Relaxed structures: Fm-3m K2SnCl6(100) on P42/mnm SnO2(100)

2 cells of K2SnCl6(100) on 6 of SnO2(100), with [010] along [010]; the film is strained by −2.7% and −3.8% in the plane and +3.2% along its normal. The learned potential PET-MAD placed the film on the substrate, for up to three pairs of terminations. DFT then relaxed up to 6 Å on each side of the interface, with the rest of the substrate held and the rest of the film rigid, and the same atoms of each slab alone.

The interface (48 Cl, 16 K, 96 O and 56 Sn atoms), relaxed in r2SCAN+rVV10:
216
Lattice="0 9.5039 0 -9.6145 0 0 0 0 56" pbc="T T F"
O -6.41 1.725 7.532
O -3.206 1.725 7.532
O -0.001 1.725 7.532
O -6.41 6.477 7.532
O -3.206 6.477 7.532
O -0.001 6.477 7.532
Sn -8.013 2.321 8.567
Sn -4.808 2.321 8.567
Sn -1.603 2.321 8.567
Sn -8.013 7.073 8.567
Sn -4.808 7.073 8.567
Sn -1.603 7.073 8.567
O -6.41 3.425 9.426
O -3.205 3.425 9.426
O 0 3.425 9.426
O -6.41 8.177 9.426
O -3.205 8.177 9.426
O 0 8.177 9.426
O -8.013 0.973 10.084
O -4.809 0.973 10.084
O -1.604 0.973 10.084
O -8.013 5.725 10.084
O -4.809 5.725 10.084
O -1.604 5.725 10.084
Sn -6.411 0.005 10.969
Sn -3.206 0.005 10.969
Sn -0.001 0.005 10.969
Sn -6.411 4.757 10.969
Sn -3.206 4.757 10.969
Sn -0.001 4.757 10.969
O -8.013 3.822 11.876
O -4.809 3.822 11.876
O -1.604 3.822 11.876
O -8.013 8.574 11.876
O -4.809 8.574 11.876
O -1.604 8.574 11.876
O -6.41 1.451 12.428
O -3.205 1.451 12.428
O 0 1.451 12.428
O -6.41 6.203 12.428
O -3.205 6.203 12.428
O 0 6.203 12.428
Sn -8.012 2.376 13.34
Sn -4.807 2.376 13.34
Sn -1.602 2.376 13.34
Sn -8.012 7.128 13.34
Sn -4.807 7.128 13.34
Sn -1.602 7.128 13.34
O -6.41 3.3 14.264
O -3.205 3.3 14.264
O 0 3.3 14.264
O -6.41 8.052 14.264
O -3.205 8.052 14.264
O 0 8.052 14.264
O -8.012 0.923 14.793
O -4.807 0.923 14.793
O -1.602 0.923 14.793
O -8.012 5.676 14.793
O -4.807 5.676 14.793
O -1.602 5.676 14.793
Sn -6.41 0 15.716
Sn -3.205 0 15.716
Sn 0 0 15.716
Sn -6.41 4.752 15.716
Sn -3.205 4.752 15.716
Sn 0 4.752 15.716
O -8.012 3.828 16.64
O -4.807 3.828 16.64
O -1.602 3.828 16.64
O -8.012 8.58 16.64
O -4.807 8.58 16.64
O -1.602 8.58 16.64
O -6.41 1.452 17.169
O -3.205 1.452 17.169
O 0 1.452 17.169
O -6.41 6.204 17.169
O -3.205 6.204 17.169
O 0 6.204 17.169
Sn -8.012 2.376 18.092
Sn -4.807 2.376 18.092
Sn -1.602 2.376 18.092
Sn -8.012 7.128 18.092
Sn -4.807 7.128 18.092
Sn -1.602 7.128 18.092
O -6.41 3.3 19.016
O -3.205 3.3 19.016
O 0 3.3 19.016
O -6.41 8.052 19.016
O -3.205 8.052 19.016
O 0 8.052 19.016
O -8.012 0.923 19.545
O -4.807 0.923 19.545
O -1.602 0.923 19.545
O -8.012 5.676 19.545
O -4.807 5.676 19.545
O -1.602 5.676 19.545
Sn -6.41 0 20.468
Sn -3.205 0 20.468
Sn 0 0 20.468
Sn -6.41 4.752 20.468
Sn -3.205 4.752 20.468
Sn 0 4.752 20.468
O -8.018 3.813 21.384
O -4.805 3.826 21.379
O -1.599 3.819 21.385
O -8.011 8.584 21.382
O -4.808 8.571 21.36
O -1.6 8.581 21.376
O -9.613 1.437 21.944
O -6.415 1.438 21.93
O -3.199 1.434 21.941
O -9.611 6.215 21.926
O -6.421 6.186 21.941
O -3.192 6.188 21.93
Sn -4.811 2.38 22.825
Sn -1.595 2.374 22.847
Sn -4.803 7.117 22.803
Sn -8.015 2.358 22.858
Sn -8.027 7.17 22.857
Sn -1.584 7.154 22.851
O -3.202 3.338 23.719
O -6.418 3.364 23.685
O -6.379 8.091 23.703
O -3.22 8.11 23.672
O 0.001 3.334 23.757
O -0.003 8.141 23.769
O -4.821 1.03 24.337
O -8.032 5.789 24.345
O -1.618 5.778 24.344
O -7.986 1.052 24.443
O -1.582 1.069 24.424
O -4.788 5.838 24.413
Sn -3.192 9.479 25.138
Sn -6.41 4.732 25.161
Sn -3.221 4.664 25.24
Sn -0.026 4.714 25.232
Sn -6.392 9.405 25.234
Sn -9.592 9.463 25.408
O -4.856 3.918 26.134
O -7.938 8.625 26.19
O -1.679 8.688 26.184
O -7.998 4.18 26.264
O -1.622 4.176 26.328
O -4.743 8.916 26.29
Cl -9.584 1.605 27.445
Cl -5.222 6.088 28.248
K -3.032 8.201 28.4
K -7.111 3.538 28.56
Cl -0.257 8.283 29.733
Cl -2.589 1.355 29.886
Sn -0.21 1.131 30.105
Cl -7.422 1.011 30.297
Cl -0.076 3.531 30.347
Cl -2.614 5.918 30.606
Cl -5.036 3.54 30.74
Sn -5.035 5.975 30.692
Cl -7.451 5.999 30.807
Cl -4.936 8.395 30.841
Cl -0.385 0.92 32.573
K -2.574 3.522 32.964
K -7.437 3.562 33.102
Cl -4.964 5.904 33.142
K -7.414 8.329 33.115
Cl -5.02 1.221 33.208
Cl -0.243 5.965 33.198
K -2.68 8.237 33.211
Cl -7.442 1.242 35.66
Sn -5.027 1.211 35.662
Cl -2.611 1.179 35.664
Cl -4.996 3.62 35.661
Cl -0.252 3.552 35.664
Cl -7.418 5.931 35.664
Cl -2.635 5.994 35.66
Sn -0.219 5.963 35.662
Cl -5.059 8.304 35.664
Cl -0.189 8.372 35.661
Cl -5.028 1.211 38.123
Cl -0.221 5.963 38.123
K -7.433 3.585 38.214
K -2.625 3.586 38.212
K -7.432 8.338 38.212
K -2.626 8.337 38.214
Cl -0.218 1.208 38.303
Cl -5.026 5.96 38.303
Cl -7.418 1.179 40.764
Cl -2.635 1.242 40.761
Sn -0.219 1.211 40.763
Cl -5.059 3.552 40.764
Cl -0.189 3.62 40.762
Cl -2.611 5.931 40.764
Cl -7.442 5.994 40.761
Sn -5.027 5.963 40.763
Cl -0.252 8.304 40.764
Cl -4.996 8.372 40.762
Cl -0.224 1.211 43.224
Cl -5.031 5.963 43.224
K -7.434 3.586 43.318
K -2.629 3.583 43.281
K -7.436 8.335 43.281
K -2.627 8.338 43.318
Cl -5.024 1.208 43.443
Cl -0.217 5.96 43.443
Cl -7.447 1.234 45.854
Sn -5.029 1.207 45.913
Cl -2.612 1.182 45.863
Cl -0.252 3.541 45.867
Cl -5 3.625 45.865
Cl -7.42 5.934 45.863
Cl -2.64 5.986 45.854
Sn -0.221 5.959 45.913
Cl -5.059 8.293 45.867
Cl -0.193 8.377 45.865
K -2.627 3.589 47.867
K -7.435 8.341 47.867
Cl -5.035 1.206 48.386
Cl -0.228 5.958 48.386

The strained slab of Fm-3m K2SnCl6(100) alone (48 Cl, 16 K and 8 Sn atoms), relaxed in r2SCAN+rVV10:
72
Lattice="0 9.5039 0 -9.6145 0 0 0 0 33.6" pbc="T T F"
Cl -0.21 1.251 6.626
Cl -5.016 6.004 6.627
K -7.423 3.626 7.143
K -2.616 8.377 7.146
Sn -0.208 1.246 9.099
Cl -5.036 3.58 9.139
Cl -0.187 3.664 9.146
Sn -5.016 5.997 9.1
Cl -0.228 8.333 9.142
Cl -4.993 8.414 9.15
Cl -7.406 1.231 9.158
Cl -2.626 1.263 9.155
Cl -7.433 6.011 9.156
Cl -2.599 5.981 9.158
Cl -0.21 1.245 11.569
Cl -5.017 5.993 11.569
K -7.426 3.617 11.738
K -2.617 3.624 11.692
K -7.419 8.375 11.682
K -2.614 8.372 11.733
Cl -5.012 1.25 11.791
Cl -0.205 6.001 11.792
Cl -7.428 1.281 14.248
Cl -4.981 3.659 14.25
Cl -2.62 6.033 14.248
Cl -0.174 8.411 14.25
Sn -5.012 1.25 14.25
Cl -2.596 1.218 14.252
Cl -0.237 3.591 14.252
Cl -7.404 5.97 14.252
Sn -0.205 6.002 14.25
Cl -5.044 8.343 14.252
Cl -5.013 1.25 16.711
Cl -0.206 6.002 16.711
K -7.418 3.624 16.803
K -2.61 3.625 16.8
K -7.418 8.377 16.8
K -2.611 8.376 16.803
Cl -0.204 1.247 16.891
Cl -5.011 5.999 16.891
Cl -2.62 1.281 19.349
Cl -7.428 6.033 19.349
Cl -7.404 1.218 19.352
Sn -0.205 1.25 19.351
Cl -5.044 3.591 19.352
Cl -0.174 3.659 19.35
Sn -5.012 6.002 19.351
Cl -2.596 5.97 19.352
Cl -0.237 8.343 19.352
Cl -4.981 8.411 19.35
Cl -0.209 1.25 21.812
Cl -5.016 6.002 21.812
K -7.42 3.625 21.906
K -2.614 3.622 21.869
K -7.421 8.374 21.869
K -2.612 8.377 21.906
Cl -5.009 1.247 22.031
Cl -0.202 5.999 22.031
Cl -7.432 1.273 24.442
Cl -2.625 6.025 24.442
Sn -5.014 1.246 24.501
Cl -2.598 1.221 24.451
Cl -0.237 3.58 24.455
Cl -4.985 3.664 24.453
Cl -7.405 5.972 24.451
Sn -0.207 5.998 24.501
Cl -5.044 8.332 24.455
Cl -0.178 8.416 24.453
K -2.613 3.628 26.456
K -7.42 8.38 26.456
Cl -5.02 1.245 26.974
Cl -0.213 5.997 26.974
